Relaxed crystal structures

MgBe2H6 (P21), relaxed in r2SCAN:
{"group": "P2_1", "cell": {"a": 6.56, "b": 4.322, "c": 5.486, "beta": 97.99}, "sites": [["Mg", "2a", 0.9473, 0.083, 0.2425], ["Be", "2a", 0.7741, 0.1458, 0.7137], ["Be", "2a", 0.5437, 0.8021, 0.1315], ["H", "2a", 0.5603, 0.2146, 0.6652], ["H", "2a", 0.8172, 0.831, 0.7208], ["H", "2a", 0.8743, 0.2973, 0.9313], ["H", "2a", 0.8673, 0.2988, 0.523], ["H", "2a", 0.7554, 0.7626, 0.2173], ["H", "2a", 0.5137, 0.132, 0.0924]]}

BeH(BH4) (C2221), relaxed in r2SCAN:
{"group": "C222_1", "cell": {"a": 9.151, "b": 7.324, "c": 4.25}, "sites": [["Be", "4a", 0.0808, 0, 0], ["B", "4a", 0.2838, 0, 0], ["H", "4b", 0, 0.0795, 0.25], ["H", "8c", 0.1982, 0.1258, 0.9024], ["H", "8c", 0.3503, 0.0571, 0.2201]]}

MgBe2H6 (P21/c), relaxed in r2SCAN:
{"group": "P2_1/c", "cell": {"a": 5.526, "b": 4.45, "c": 13.368, "beta": 97.69}, "sites": [["Mg", "4e", 0.2435, 0.0951, 0.2249], ["Be", "4e", 0.7156, 0.1546, 0.1422], ["Be", "4e", 0.1517, 0.8809, 0.023], ["H", "4e", 0.6719, 0.2277, 0.0371], ["H", "4e", 0.7169, 0.8495, 0.1644], ["H", "4e", 0.9303, 0.3034, 0.1919], ["H", "4e", 0.5248, 0.3101, 0.1852], ["H", "4e", 0.2235, 0.8011, 0.1243], ["H", "4e", 0.1013, 0.2036, 0.0135]]}

MgBe2H6 (P21/c), relaxed in r2SCAN:
{"group": "P2_1/c", "cell": {"a": 7.374, "b": 5.126, "c": 4.711, "beta": 83.28}, "sites": [["Mg", "2a", 0, 0, 0], ["Be", "4e", 0.2836, 0.1848, 0.1385], ["H", "4e", 0.107, 0.3233, 0.1585], ["H", "4e", 0.2284, 0.9199, 0.112], ["H", "4e", 0.3878, 0.2737, 0.8746]]}
